Relaxed structures from a DFT study of Co(CO)3(NO) adsorbed on bare W(110)

They can include metastable forms and reference structures, such as a clean host or a free molecule. Learned potentials proposed many of the starting structures, and made any amorphous part.

A slab (C3CoNO4W64), relaxed in r2SCAN+rVV10 with the first 32 atoms held:
73
Lattice="10.9511 0 0 -3.6504 10.3248 0 0 0 28" pbc="T T F"
W 0.913 1.291 5
W 3.65 1.291 5
W 6.388 1.291 5
W 9.126 1.291 5
W 0 3.872 5
W 2.738 3.872 5
W 5.476 3.872 5
W 8.213 3.872 5
W -0.913 6.453 5
W 1.825 6.453 5
W 4.563 6.453 5
W 7.301 6.453 5
W -1.825 9.034 5
W 0.913 9.034 5
W 3.65 9.034 5
W 6.388 9.034 5
W 0 0 7.235
W 2.738 0 7.235
W 5.476 0 7.235
W 8.213 0 7.235
W -0.913 2.581 7.235
W 1.825 2.581 7.235
W 4.563 2.581 7.235
W 7.301 2.581 7.235
W -1.825 5.162 7.235
W 0.913 5.162 7.235
W 3.65 5.162 7.235
W 6.388 5.162 7.235
W -2.738 7.744 7.235
W 0 7.744 7.235
W 2.738 7.744 7.235
W 5.476 7.744 7.235
W 3.634 1.253 9.439
W 0.913 1.273 9.478
W 6.395 1.3 9.516
W 9.111 1.312 9.484
W 0.001 3.873 9.477
W 2.737 3.871 9.483
W 5.486 3.877 9.487
W 8.208 3.892 9.474
W 1.84 6.446 9.478
W 4.575 6.444 9.489
W -0.901 6.452 9.481
W 7.317 6.465 9.453
W -1.836 9.025 9.463
W 0.897 9.033 9.48
W 3.642 9.038 9.472
W 6.379 9.043 9.473
W 0.02 0.01 11.629
W 1.781 2.609 11.623
W 4.438 2.566 11.631
W 10.024 2.594 11.625
W 0.944 5.159 11.645
W 9.109 5.162 11.627
W -2.733 7.747 11.606
W 0.015 7.723 11.612
W 2.765 7.74 11.619
W 5.486 7.762 11.61
W 3.642 5.191 11.731
W 6.43 5.209 11.674
W -0.93 10.321 11.743
W 1.841 10.297 11.697
W 4.638 10.292 11.705
W 7.32 2.591 11.806
N 5.651 3.487 12.953
C 4.247 0.708 13.312
O 5.207 4.858 13.303
C 7.327 1.053 13.391
Co 5.67 1.778 13.734
O 3.158 0.306 13.82
O 8.107 0.208 13.871
C 5.564 1.751 15.497
O 5.481 1.707 16.633

A slab (C3CoNO4W64), relaxed in r2SCAN+rVV10 with the first 32 atoms held:
73
Lattice="10.9511 0 0 -3.6504 10.3248 0 0 0 28" pbc="T T F"
W 0.913 1.291 5
W 3.65 1.291 5
W 6.388 1.291 5
W 9.126 1.291 5
W 0 3.872 5
W 2.738 3.872 5
W 5.476 3.872 5
W 8.213 3.872 5
W -0.913 6.453 5
W 1.825 6.453 5
W 4.563 6.453 5
W 7.301 6.453 5
W -1.825 9.034 5
W 0.913 9.034 5
W 3.65 9.034 5
W 6.388 9.034 5
W 0 0 7.235
W 2.738 0 7.235
W 5.476 0 7.235
W 8.213 0 7.235
W -0.913 2.581 7.235
W 1.825 2.581 7.235
W 4.563 2.581 7.235
W 7.301 2.581 7.235
W -1.825 5.162 7.235
W 0.913 5.162 7.235
W 3.65 5.162 7.235
W 6.388 5.162 7.235
W -2.738 7.744 7.235
W 0 7.744 7.235
W 2.738 7.744 7.235
W 5.476 7.744 7.235
W 6.408 1.326 9.438
W 8.225 3.897 9.448
W -0.933 6.437 9.449
W 0.887 9.005 9.447
W 0.928 1.269 9.486
W 3.651 1.282 9.535
W 9.126 1.304 9.489
W 0.018 3.859 9.476
W 2.762 3.86 9.484
W 5.488 3.881 9.472
W 1.815 6.448 9.484
W 4.551 6.466 9.487
W 7.287 6.465 9.481
W -1.83 9.02 9.477
W 3.658 9.03 9.489
W 6.369 9.045 9.493
W 0.002 0.019 11.632
W -0.892 2.592 11.619
W 0.912 5.142 11.615
W 3.638 5.158 11.626
W 6.381 5.163 11.62
W 9.122 5.164 11.597
W -2.735 7.757 11.623
W 1.892 10.256 11.555
W 8.236 0.033 11.744
W 1.784 2.616 11.718
W 7.321 2.63 11.654
W -0.038 7.686 11.652
W 2.739 7.691 11.728
W 5.421 7.79 11.655
W 4.612 2.615 11.769
W -0.952 10.291 11.802
N 0.667 9.379 12.941
C 6.093 1.418 13.052
C 2.967 1.742 13.327
O 1.15 8.031 13.309
O 7.388 1.432 13.426
Co 4.469 0.767 13.679
O 2.076 2.442 13.872
C 4.603 0.781 15.441
O 4.7 0.821 16.576

A slab (C3CoNO4W64), relaxed in r2SCAN+rVV10 with the first 32 atoms held:
73
Lattice="10.9511 0 0 -3.6504 10.3248 0 0 0 28" pbc="T T F"
W 0.913 1.291 5
W 3.65 1.291 5
W 6.388 1.291 5
W 9.126 1.291 5
W 0 3.872 5
W 2.738 3.872 5
W 5.476 3.872 5
W 8.213 3.872 5
W -0.913 6.453 5
W 1.825 6.453 5
W 4.563 6.453 5
W 7.301 6.453 5
W -1.825 9.034 5
W 0.913 9.034 5
W 3.65 9.034 5
W 6.388 9.034 5
W 0 0 7.235
W 2.738 0 7.235
W 5.476 0 7.235
W 8.213 0 7.235
W -0.913 2.581 7.235
W 1.825 2.581 7.235
W 4.563 2.581 7.235
W 7.301 2.581 7.235
W -1.825 5.162 7.235
W 0.913 5.162 7.235
W 3.65 5.162 7.235
W 6.388 5.162 7.235
W -2.738 7.744 7.235
W 0 7.744 7.235
W 2.738 7.744 7.235
W 5.476 7.744 7.235
W 0.883 1.262 9.439
W 3.65 1.29 9.483
W 6.377 1.302 9.478
W 9.13 1.276 9.48
W 0.006 3.881 9.516
W 2.74 3.883 9.487
W 5.463 3.88 9.489
W 8.219 3.865 9.472
W -0.887 6.446 9.484
W 7.313 6.447 9.473
W 1.847 6.455 9.474
W 4.569 6.472 9.453
W -1.842 9.029 9.478
W 0.913 9.036 9.477
W 3.646 9.044 9.481
W 6.383 9.021 9.463
W 5.462 0.028 11.645
W 8.189 0.007 11.612
W 1.853 2.458 11.63
W 7.288 2.606 11.619
W 6.402 5.178 11.61
W 0.017 7.734 11.626
W 2.743 7.727 11.627
W 5.478 7.749 11.606
W -2.735 7.766 11.628
W -0.871 10.292 11.623
W 4.593 2.583 11.732
W 10.007 2.587 11.697
W 3.681 5.217 11.674
W 9.071 5.222 11.706
W 7.303 10.307 11.742
W 0.916 5.184 11.807
N 2.317 3.908 12.953
C 0.163 1.658 13.311
O 3.757 3.947 13.303
C -0.535 4.678 13.392
Co 0.7 3.356 13.734
O 0.149 0.498 13.819
O -1.593 5.131 13.871
C 0.711 3.234 15.496
O 0.696 3.129 16.631

A slab (C3CoNO4W64), relaxed in r2SCAN+rVV10 with the first 32 atoms held:
73
Lattice="10.9511 0 0 -3.6504 10.3248 0 0 0 28" pbc="T T F"
W 0.913 1.291 5
W 3.65 1.291 5
W 6.388 1.291 5
W 9.126 1.291 5
W 0 3.872 5
W 2.738 3.872 5
W 5.476 3.872 5
W 8.213 3.872 5
W -0.913 6.453 5
W 1.825 6.453 5
W 4.563 6.453 5
W 7.301 6.453 5
W -1.825 9.034 5
W 0.913 9.034 5
W 3.65 9.034 5
W 6.388 9.034 5
W 0 0 7.235
W 2.738 0 7.235
W 5.476 0 7.235
W 8.213 0 7.235
W -0.913 2.581 7.235
W 1.825 2.581 7.235
W 4.563 2.581 7.235
W 7.301 2.581 7.235
W -1.825 5.162 7.235
W 0.913 5.162 7.235
W 3.65 5.162 7.235
W 6.388 5.162 7.235
W -2.738 7.744 7.235
W 0 7.744 7.235
W 2.738 7.744 7.235
W 5.476 7.744 7.235
W 3.633 1.253 9.439
W 0.913 1.273 9.478
W 6.395 1.3 9.515
W 9.112 1.312 9.484
W 0.001 3.873 9.477
W 2.737 3.871 9.483
W 5.485 3.877 9.487
W 8.208 3.892 9.474
W 1.84 6.446 9.478
W 4.575 6.444 9.489
W -0.901 6.452 9.481
W 7.317 6.465 9.453
W -1.836 9.025 9.462
W 0.898 9.033 9.48
W 3.642 9.038 9.472
W 6.379 9.043 9.473
W 0.02 0.009 11.628
W 1.781 2.609 11.623
W 4.438 2.567 11.63
W 10.024 2.594 11.626
W 0.943 5.158 11.645
W 9.109 5.162 11.627
W -2.733 7.748 11.606
W 0.015 7.723 11.612
W 2.765 7.74 11.619
W 5.486 7.762 11.61
W 3.642 5.191 11.731
W 6.429 5.21 11.674
W -0.929 10.321 11.742
W 1.842 10.297 11.697
W 4.638 10.292 11.706
W 7.32 2.591 11.806
N 5.651 3.487 12.953
C 4.247 0.708 13.31
O 5.206 4.858 13.303
C 7.327 1.054 13.391
Co 5.669 1.779 13.734
O 3.158 0.308 13.819
O 8.106 0.208 13.871
C 5.556 1.748 15.495
O 5.465 1.697 16.631

A slab (C3CoNO4W64), relaxed in rev-vdW-DF2 with the first 32 atoms held:
73
Lattice="10.9873 0 0 -3.6624 10.3589 0 0 0 28.0924" pbc="T T F"
W 0.916 1.295 5.016
W 3.662 1.295 5.016
W 6.409 1.295 5.016
W 9.156 1.295 5.016
W 0 3.885 5.016
W 2.747 3.885 5.016
W 5.494 3.885 5.016
W 8.24 3.885 5.016
W -0.916 6.474 5.016
W 1.831 6.474 5.016
W 4.578 6.474 5.016
W 7.325 6.474 5.016
W -1.831 9.064 5.016
W 0.916 9.064 5.016
W 3.662 9.064 5.016
W 6.409 9.064 5.016
W 0 0 7.259
W 2.747 0 7.259
W 5.494 0 7.259
W 8.24 0 7.259
W -0.916 2.59 7.259
W 1.831 2.59 7.259
W 4.578 2.59 7.259
W 7.325 2.59 7.259
W -1.831 5.179 7.259
W 0.916 5.179 7.259
W 3.662 5.179 7.259
W 6.409 5.179 7.259
W -2.747 7.77 7.259
W 0 7.77 7.259
W 2.747 7.77 7.259
W 5.494 7.77 7.259
W 0.931 1.282 9.51
W 3.667 1.287 9.502
W 6.423 1.303 9.54
W 9.154 1.305 9.504
W -0.004 3.882 9.501
W 2.735 3.894 9.495
W 5.501 3.895 9.519
W 8.235 3.9 9.498
W -0.921 6.471 9.508
W 1.822 6.479 9.5
W 4.589 6.477 9.518
W 7.319 6.488 9.49
W -1.841 9.062 9.49
W 0.891 9.078 9.5
W 3.659 9.069 9.507
W 6.405 9.073 9.485
W -0.018 7.778 11.649
W 2.646 7.836 11.639
W 8.221 7.753 11.637
W 5.509 0.006 11.746
W -0.891 2.585 11.662
W 1.792 2.656 11.66
W 4.494 2.691 11.708
W 0.904 5.196 11.685
W 9.131 5.158 11.652
W 3.561 5.25 11.715
W 5.49 7.708 11.729
W 4.693 10.244 11.714
W -3.64 10.353 11.659
W 2.732 0.038 11.781
W 7.412 2.501 11.799
W 6.429 5.109 11.78
N 6.013 3.504 12.901
O 4.991 6.118 12.904
C 4.252 0.831 13.32
C 7.319 0.905 13.377
Co 5.768 1.816 13.749
O 8.112 0.082 13.897
O 3.16 0.426 13.851
C 5.708 1.826 15.52
O 5.657 1.801 16.669

A slab (C3CoNO4W64), relaxed in vdW-DF2 with the first 32 atoms held:
73
Lattice="11.2424 0 0 -3.7475 10.5994 0 0 0 28.7448" pbc="T T F"
W 0.937 1.325 5.133
W 3.747 1.325 5.133
W 6.558 1.325 5.133
W 9.369 1.325 5.133
W 0 3.975 5.133
W 2.811 3.975 5.133
W 5.622 3.975 5.133
W 8.431 3.975 5.133
W -0.937 6.625 5.133
W 1.873 6.625 5.133
W 4.684 6.625 5.133
W 7.495 6.625 5.133
W -1.874 9.274 5.133
W 0.937 9.274 5.133
W 3.747 9.274 5.133
W 6.558 9.274 5.133
W 0 0 7.428
W 2.811 0 7.428
W 5.622 0 7.428
W 8.431 0 7.428
W -0.937 2.65 7.428
W 1.873 2.65 7.428
W 4.684 2.65 7.428
W 7.495 2.65 7.428
W -1.874 5.299 7.428
W 0.937 5.299 7.428
W 3.747 5.299 7.428
W 6.558 5.299 7.428
W -2.811 7.95 7.428
W 0 7.95 7.428
W 2.811 7.95 7.428
W 5.622 7.95 7.428
W 0.952 1.312 9.733
W 3.75 1.317 9.724
W 9.364 1.333 9.735
W -0.004 3.971 9.726
W 2.798 3.984 9.715
W 5.631 3.987 9.75
W 8.426 3.994 9.725
W -0.94 6.621 9.732
W 1.866 6.628 9.72
W 4.698 6.628 9.741
W 7.492 6.64 9.714
W -1.883 9.278 9.723
W 0.914 9.287 9.722
W 3.748 9.28 9.733
W 6.553 9.284 9.708
W 6.577 1.334 9.76
W -0.906 2.647 11.938
W 1.851 2.707 11.934
W 9.339 5.276 11.93
W -0.023 7.937 11.92
W 8.408 7.928 11.913
W 2.693 8.024 11.912
W -3.723 10.593 11.935
W 2.784 0.042 12.045
W 5.62 0.001 12.009
W 4.608 2.77 11.966
W 0.931 5.311 11.96
W 3.634 5.376 11.991
W 5.626 7.887 12.006
W 4.806 10.472 11.993
W 7.595 2.533 12.09
W 6.605 5.21 12.072
N 6.132 3.566 13.181
O 5.111 6.256 13.183
C 4.472 0.636 13.739
C 7.601 1.045 13.774
Co 5.917 1.84 14.118
O 3.365 0.323 14.245
O 8.325 0.164 14.269
C 5.801 1.941 15.926
O 5.712 1.983 17.072

A slab (W64), relaxed in rev-vdW-DF2 with the first 32 atoms held:
64
Lattice="10.9873 0 0 -3.6624 10.3589 0 0 0 28.0924" pbc="T T F"
W 0.916 1.295 5.016
W 3.662 1.295 5.016
W 6.409 1.295 5.016
W 9.156 1.295 5.016
W 0 3.885 5.016
W 2.747 3.885 5.016
W 5.494 3.885 5.016
W 8.24 3.885 5.016
W -0.916 6.474 5.016
W 1.831 6.474 5.016
W 4.578 6.474 5.016
W 7.325 6.474 5.016
W -1.831 9.064 5.016
W 0.916 9.064 5.016
W 3.662 9.064 5.016
W 6.409 9.064 5.016
W 0 0 7.259
W 2.747 0 7.259
W 5.494 0 7.259
W 8.24 0 7.259
W -0.916 2.59 7.259
W 1.831 2.59 7.259
W 4.578 2.59 7.259
W 7.325 2.59 7.259
W -1.831 5.179 7.259
W 0.916 5.179 7.259
W 3.662 5.179 7.259
W 6.409 5.179 7.259
W -2.747 7.77 7.259
W 0 7.77 7.259
W 2.747 7.77 7.259
W 5.494 7.77 7.259
W 0.916 1.294 9.505
W 3.663 1.294 9.505
W 6.41 1.294 9.505
W 9.157 1.294 9.505
W 0.001 3.884 9.505
W 2.747 3.884 9.505
W 5.494 3.884 9.505
W 8.241 3.884 9.505
W -0.915 6.474 9.505
W 1.832 6.474 9.505
W 4.579 6.474 9.505
W 7.326 6.474 9.505
W -1.831 9.064 9.505
W 0.916 9.064 9.505
W 3.663 9.063 9.505
W 6.41 9.064 9.505
W 0.001 -0.001 11.673
W 2.748 -0.001 11.673
W 5.495 -0.001 11.673
W 8.241 -0.001 11.673
W -0.914 2.589 11.673
W 1.832 2.589 11.673
W 4.579 2.589 11.673
W 7.326 2.589 11.673
W -1.83 5.179 11.673
W 0.917 5.179 11.673
W 3.663 5.179 11.673
W 6.41 5.179 11.673
W -2.746 7.768 11.673
W 0.001 7.768 11.673
W 2.748 7.768 11.673
W 5.494 7.768 11.673
